Relaxed surfaces of V3Co (Pm-3n)

Miller indices refer to the conventional cell with roughly a = 4.6 Å. A slab's termination, or an adsorbate's site, needn't be the most stable one. Unless it was free, the lattice is the bulk crystal's, which may come from another functional.

A (111) slab (16 Co and 48 V atoms), relaxed in RPBE:
64
Lattice="6.6216 0 0 0 11.469 0 0 0 25.3731" pbc="T T F"
Co 0.004 -0.001 7.613
V 2.657 0.281 8.04
V 5.079 2.118 8.047
V 5.544 9.058 8.035
V 2.312 3.144 8.098
V 5.998 6.166 8.079
V 1.529 7.948 8.089
Co 0.004 3.849 8.7
Co 3.305 9.541 8.732
V 4.954 0.094 9.324
V 0.897 1.386 9.31
V 4.089 4.249 9.285
V 1.663 5.794 9.278
V 4.206 7.143 9.3
V 0.745 10.008 9.325
Co 3.322 1.908 10.007
Co 6.608 7.651 10.024
V 1.662 3.843 10.647
V 5.782 5.257 10.641
V 5.797 2.401 10.661
V 2.487 8.099 10.651
V 4.964 9.554 10.668
V 2.483 10.992 10.673
Co 6.618 0.003 11.349
Co 3.313 5.732 11.306
V 4.153 0.48 12.02
V 1.655 1.905 12
V 4.133 3.352 12.001
V 0.831 6.217 11.999
V 4.964 7.635 12.021
V 0.816 9.084 12.018
Co 0.007 3.828 12.681
Co 3.304 9.553 12.692
V 1.656 0.007 13.373
V 5.779 1.431 13.353
V 2.495 4.297 13.355
V 4.968 5.746 13.352
V 2.48 7.163 13.374
V 5.8 10.028 13.373
Co 3.314 1.909 14.024
Co 6.619 7.649 14.067
V 0.827 2.388 14.7
V 4.969 3.826 14.705
V 0.824 5.282 14.722
V 4.151 8.123 14.732
V 1.649 9.537 14.726
V 4.135 10.979 14.712
Co 3.325 5.73 15.349
Co 6.611 0.003 15.366
V 4.978 1.817 16.049
V 2.566 3.373 16.048
V 2.414 0.525 16.063
V 5.727 6.238 16.073
V 1.648 7.586 16.095
V 5.843 9.132 16.088
Co 0.006 3.839 16.641
Co 3.307 9.531 16.673
V 0.653 1.63 17.333
V 4.388 4.322 17.338
V 1.782 5.433 17.284
V 3.935 7.215 17.294
V 0.999 10.236 17.275
V 4.853 11.262 17.326
Co 3.306 1.912 17.76

A (111) slab with S added as an adsorbate (16 Co, 1 S and 48 V atoms), relaxed in RPBE with the first 33 atoms held:
65
Lattice="6.6216 0 0 0 11.469 0 0 0 25.3731" pbc="T T F"
Co 0.004 -0.001 6.363
V 2.657 0.281 6.79
V 5.079 2.118 6.797
V 2.312 3.144 6.848
V 5.998 6.166 6.829
V 1.529 7.948 6.839
V 5.544 9.058 6.785
Co 0.004 3.849 7.45
Co 3.305 9.541 7.482
V 4.089 4.249 8.035
V 1.663 5.794 8.028
V 4.206 7.143 8.05
V 4.954 0.094 8.074
V 0.897 1.386 8.06
V 0.745 10.008 8.075
Co 3.322 1.908 8.757
Co 6.608 7.651 8.774
V 5.797 2.401 9.411
V 1.662 3.843 9.397
V 5.782 5.257 9.391
V 2.487 8.099 9.401
V 4.964 9.554 9.418
V 2.483 10.992 9.423
Co 6.618 0.003 10.099
Co 3.313 5.732 10.056
V 1.655 1.905 10.75
V 0.831 6.217 10.749
V 4.153 0.48 10.77
V 4.133 3.352 10.751
V 4.964 7.635 10.771
V 0.816 9.084 10.768
Co 0.007 3.828 11.431
Co 3.304 9.553 11.442
V 1.655 0.008 12.119
V 5.78 1.433 12.101
V 2.494 4.297 12.107
V 4.97 5.742 12.107
V 2.48 7.162 12.124
V 5.801 10.027 12.12
Co 3.313 1.91 12.77
Co 6.618 7.647 12.814
V 0.831 2.388 13.446
V 4.965 3.822 13.464
V 0.828 5.279 13.471
V 4.154 8.119 13.489
V 1.653 9.542 13.466
V 4.133 10.983 13.453
Co 6.613 0.004 14.116
Co 3.323 5.733 14.132
V 2.404 0.535 14.807
V 4.971 1.808 14.785
V 2.574 3.375 14.802
V 5.738 6.24 14.818
V 1.636 7.582 14.837
V 5.853 9.135 14.823
Co 6.614 3.831 15.371
Co 3.301 9.54 15.399
V 0.992 10.221 16.024
V 0.646 1.639 16.082
V 4.406 4.323 16.141
V 1.717 5.42 16.075
V 3.912 7.288 16.08
V 4.84 11.247 16.07
Co 3.311 1.865 16.501
S 3.365 5.719 17.752

A (111) slab with S added as an adsorbate (16 Co, 1 S and 48 V atoms), relaxed in RPBE with the first 33 atoms held:
65
Lattice="6.6216 0 0 0 11.469 0 0 0 25.3731" pbc="T T F"
Co 0.004 -0.001 6.363
V 2.657 0.281 6.79
V 5.079 2.118 6.797
V 2.312 3.144 6.848
V 5.998 6.166 6.829
V 1.529 7.948 6.839
V 5.544 9.058 6.785
Co 0.004 3.849 7.45
Co 3.305 9.541 7.482
V 4.089 4.249 8.035
V 1.663 5.794 8.028
V 4.206 7.143 8.05
V 4.954 0.094 8.074
V 0.897 1.386 8.06
V 0.745 10.008 8.075
Co 3.322 1.908 8.757
Co 6.608 7.651 8.774
V 5.797 2.401 9.411
V 1.662 3.843 9.397
V 5.782 5.257 9.391
V 2.487 8.099 9.401
V 4.964 9.554 9.418
V 2.483 10.992 9.423
Co 6.618 0.003 10.099
Co 3.313 5.732 10.056
V 1.655 1.905 10.75
V 0.831 6.217 10.749
V 4.153 0.48 10.77
V 4.133 3.352 10.751
V 4.964 7.635 10.771
V 0.816 9.084 10.768
Co 0.007 3.828 11.431
Co 3.304 9.553 11.442
V 1.647 0.005 12.116
V 5.786 1.427 12.107
V 2.498 4.304 12.106
V 4.971 5.744 12.114
V 2.479 7.158 12.126
V 5.799 10.032 12.125
Co 3.315 1.912 12.778
Co 6.619 7.645 12.819
V 0.838 2.391 13.443
V 4.111 10.995 13.444
V 4.971 3.821 13.453
V 0.832 5.281 13.473
V 4.144 8.122 13.464
V 1.639 9.53 13.47
Co 3.332 5.737 14.122
Co 6.613 11.466 14.145
V 2.394 0.528 14.81
V 4.979 1.812 14.795
V 2.567 3.376 14.799
V 5.815 9.142 14.836
V 5.754 6.237 14.857
V 1.662 7.587 14.889
Co 0.02 3.823 15.369
Co 3.282 9.563 15.379
V 0.689 1.647 16.09
V 4.398 4.304 16.088
V 1.789 5.479 16.069
V 3.99 7.247 16.058
V 0.989 10.124 16.082
V 4.811 11.259 16.054
Co 3.312 1.916 16.507
S 6.605 7.728 16.63
